Relaxed structures from a DFT study of these cases:
- a (100) superlattice of rutile TiO2 and GeO2; 1 and 3 cation planes in turn, stress-free
- rutile GeO2; stress-free

They can include metastable forms, forms that only their symmetry keeps from distorting, and reference structures, such as a clean host or a free molecule. Many lattices were held, and may come from another functional. Learned potentials proposed many of the starting structures, and made any amorphous part.

A crystal, started in the rutile structure (Ge3TiO8), relaxed in PBEsol with the lattice free:
{"group": "P2/m", "cell": {"a": 4.48, "b": 2.887, "c": 8.962, "beta": 90.08}, "sites": [["Ge", "1f", 0, 0.5, 0.5], ["Ge", "2m", 0.4995, 0, 0.7451], ["O", "2m", 0.19, 0, 0.5968], ["O", "2m", 0.2015, 0, 0.1003], ["O", "2n", 0.3079, 0.5, 0.3514], ["O", "2n", 0.3082, 0.5, 0.8411], ["Ti", "1b", 0, 0.5, 0]]}

A crystal, started in the rutile structure (Ge3TiO8), relaxed in r2SCAN+rVV10 with the lattice free:
{"group": "P2/m", "cell": {"a": 4.457, "b": 2.885, "c": 8.923, "beta": 90.12}, "sites": [["Ge", "1f", 0, 0.5, 0.5], ["Ge", "2m", 0.4998, 0, 0.7447], ["O", "2m", 0.1913, 0, 0.5968], ["O", "2m", 0.2026, 0, 0.1009], ["O", "2n", 0.3065, 0.5, 0.3517], ["O", "2n", 0.3084, 0.5, 0.8408], ["Ti", "1b", 0, 0.5, 0]]}

A crystal, started in the rutile structure (Ge3TiO8), relaxed in LDA with the lattice free:
{"group": "P2/m", "cell": {"a": 4.436, "b": 2.87, "c": 8.876, "beta": 90.08}, "sites": [["Ge", "1f", 0, 0.5, 0.5], ["Ge", "2m", 0.4994, 0, 0.7449], ["O", "2m", 0.1905, 0, 0.5971], ["O", "2m", 0.2024, 0, 0.1006], ["O", "2n", 0.3074, 0.5, 0.3519], ["O", "2n", 0.3076, 0.5, 0.8411], ["Ti", "1b", 0, 0.5, 0]]}
